Relaxed structures: KC2N5H4O6

Sheets with different numbers of layers were taken from layered KC2N5H4O6, stacked as in the bulk. Each sheet stands free in vacuum, and its atoms and in-plane lattice relaxed.

KC2N5H4O6 (P1), relaxed in rVV10 (our DFT code):
18
Lattice="4.4994 -0.0987 0.0717 -1.9238 5.9344 0.0243 -0.5047 -0.9805 7.6779" pbc="T T T"
H 2.22 2.207 0.234
O 2.185 3.466 1.479
H 1.346 3.79 1.866
O 0.012 5.246 2.076
H 2.718 3.088 2.226
N 0.101 1.262 2.583
N 1.885 -0.275 3.233
N -0.623 2.2 3.228
C 0.928 0.762 3.528
O 0.681 5.236 4.176
C -0.165 2.185 4.504
N 0.81 1.303 4.75
O -1.684 3.761 5.21
N -0.702 3.059 5.522
H 1.573 0.822 6.396
O -0.162 3.056 6.644
O 1.854 0.477 7.277
K 2.074 4.845 7.763

KC2N5H4O6 (P1), relaxed in r2SCAN+D3(BJ) (our DFT code):
18
Lattice="4.487 -0.098 0.0812 -1.9175 5.9292 0.0213 -0.4869 -0.9781 7.6513" pbc="T T T"
H 2.209 2.192 0.237
O 2.181 3.453 1.494
H 1.35 3.754 1.884
O 0.012 5.275 2.077
H 2.715 3.08 2.226
N 0.109 1.268 2.584
N 1.88 -0.256 3.22
N -0.605 2.198 3.222
C 0.93 0.772 3.519
O 0.671 5.255 4.146
C -0.149 2.184 4.485
N 0.818 1.308 4.731
O -1.639 3.754 5.183
N -0.678 3.056 5.493
H 1.581 0.824 6.39
O -0.145 3.05 6.598
O 1.857 0.478 7.257
K 2.075 4.824 7.748

KC2N5H4O6 (P1), relaxed in r2SCAN+rVV10 (our DFT code):
18
Lattice="4.4654 -0.1249 0.1234 -1.9425 5.9148 0.0629 -0.407 -0.8913 7.5354" pbc="T T T"
H 2.232 2.211 0.277
O 2.17 3.456 1.534
H 1.332 3.745 1.921
O 0.002 5.274 2.092
H 2.704 3.074 2.264
N 0.119 1.278 2.552
N 1.891 -0.245 3.194
N -0.594 2.21 3.189
C 0.937 0.782 3.49
O 0.655 5.255 4.164
C -0.14 2.197 4.453
N 0.824 1.32 4.702
O -1.634 3.764 5.143
N -0.662 3.082 5.454
H 1.655 0.913 6.318
O -0.109 3.106 6.548
O 1.983 0.59 7.177
K -0.387 -0.886 7.507

A sheet of KC2N5H4O6 (P1), 2 layers, relaxed in HSE06+D3 (VASP):
36
Lattice="4.4067 0.0733 0 -1.8985 8.9932 0 0 0 23.6662" pbc="T T F"
H 2.026 2.895 6.26
H 3.344 3.452 6.847
O 2.704 2.732 6.922
O -0.362 6.261 6.878
N 0.336 5.663 7.674
O 0.318 4.441 7.841
N 1.396 7.724 8.388
C 1.247 6.411 8.491
O -0.004 1.079 9.026
C 2.32 7.894 9.318
N 2.003 5.802 9.411
N 0.403 0.093 9.621
K 2.235 2.939 9.633
N 2.709 6.783 9.96
O 1.298 0.115 10.462
O 0.057 3.503 11.337
H -0.581 6.443 11.307
H 0.142 4.447 11.578
H 0.826 6.709 11.923
O 0.035 6.167 12.032
H 0.164 3.016 12.165
O 3.41 0.788 12.348
N 4.097 0.123 13.099
O 2.135 7.894 13.214
C 0.635 0.734 13.931
N 0.786 2.049 13.922
O 1.859 4.42 14.672
K -0.366 6.257 14.706
N 1.414 0.068 14.782
C 1.737 2.152 14.845
N 2.299 3.41 15.224
N 2.144 0.996 15.387
O 3.19 3.424 16.06
H 1.287 8.459 16.259
O 1.513 7.541 16.491
H 1.926 7.599 17.355

A sheet of KC2N5H4O6 (P1), 2 layers, relaxed in rVV10 (our DFT code):
36
Lattice="4.3837 0.065 0 -1.9055 8.9941 0 0 0 23.6662" pbc="T T F"
H 1.818 3.02 6.387
O 2.551 2.744 6.962
H 3.184 3.489 6.96
O -0.553 6.201 7.044
N 0.199 5.618 7.831
O 0.207 4.372 8.013
N 1.272 7.72 8.48
C 1.14 6.395 8.611
O -0.088 1.139 9.027
C 2.239 7.92 9.379
N 1.945 5.797 9.524
N 0.353 0.15 9.638
K 2.172 2.932 9.687
N 2.67 6.809 10.036
O 1.294 0.199 10.463
O -0.032 3.485 11.361
H -0.571 6.466 11.355
H 0.099 4.436 11.607
H 0.849 6.697 12.007
O 0.036 6.162 12.095
H 0.148 2.991 12.188
O 3.403 0.673 12.275
N 2.22 9.024 13.043
O 2.164 7.783 13.206
C 0.715 0.683 13.837
N 0.853 2.011 13.79
O 1.855 4.455 14.494
N 1.529 0.038 14.701
C 1.837 2.157 14.692
K -0.353 6.238 14.745
N 2.377 3.447 15.028
N 2.278 1.006 15.267
O 3.339 3.507 15.819
H 1.423 8.457 16.149
O 1.637 7.525 16.39
H 2.023 7.589 17.278

A sheet of KC2N5H4O6 (P1), 2 layers, relaxed in r2SCAN+D3(BJ) (our DFT code):
36
Lattice="4.3776 0.0589 0 -1.9151 8.9811 0 0 0 23.6662" pbc="T T F"
H 1.855 2.991 6.299
H 3.149 3.519 6.939
O 2.526 2.782 6.953
O -0.548 6.169 7.093
N 0.18 5.598 7.883
O 0.171 4.378 8.088
N 1.248 7.688 8.514
C 1.12 6.372 8.646
O -0.1 1.095 9.06
C 2.211 7.884 9.403
N 1.925 5.781 9.544
N 0.335 0.124 9.664
K 2.16 2.906 9.671
N 2.645 6.784 10.047
O 1.256 0.171 10.48
O -0.043 3.475 11.345
H -0.581 6.444 11.356
H 0.089 4.413 11.583
H 0.838 6.677 11.947
O 0.039 6.152 12.072
H 0.134 2.988 12.163
O 3.416 0.675 12.319
N 2.215 9.023 13.074
O 2.162 7.803 13.238
N 0.854 2.018 13.799
C 0.721 0.7 13.855
O 1.864 4.435 14.473
N 1.535 0.067 14.709
C 1.834 2.165 14.687
K -0.335 6.236 14.71
N 2.373 3.449 15.013
N 2.278 1.03 15.259
O 3.311 3.511 15.8
H 1.425 8.398 16.088
O 1.642 7.492 16.365
H 2.046 7.602 17.228

A sheet of KC2N5H4O6 (P1), 2 layers, relaxed in r2SCAN+rVV10 (our DFT code):
36
Lattice="4.3403 0.059 0 -1.8983 8.9519 0 0 0 23.6662" pbc="T T F"
H 1.778 2.945 6.29
H 3.05 3.52 6.943
O 2.431 2.779 6.976
O -0.598 6.13 7.125
N 0.126 5.565 7.924
O 0.106 4.349 8.148
N 1.205 7.657 8.529
C 1.071 6.343 8.675
O -0.111 1.095 9.06
C 2.17 7.857 9.416
N 1.873 5.756 9.579
N 0.323 0.125 9.667
K 2.119 2.894 9.684
N 2.598 6.76 10.072
O 1.247 0.169 10.479
O -0.069 3.46 11.354
H -0.584 6.429 11.369
H 0.074 4.401 11.584
H 0.843 6.649 11.956
O 0.038 6.131 12.083
H 0.129 2.978 12.171
O 3.399 0.656 12.305
N 2.215 8.982 13.066
O 2.159 7.765 13.249
C 0.745 0.696 13.835
N 0.878 2.013 13.765
O 1.886 4.436 14.416
C 1.863 2.169 14.649
N 1.561 0.071 14.694
K -0.289 6.229 14.716
N 2.4 3.457 14.962
N 2.307 1.039 15.233
O 3.34 3.525 15.747
H 1.484 8.389 16.075
O 1.693 7.48 16.351
H 2.089 7.585 17.22
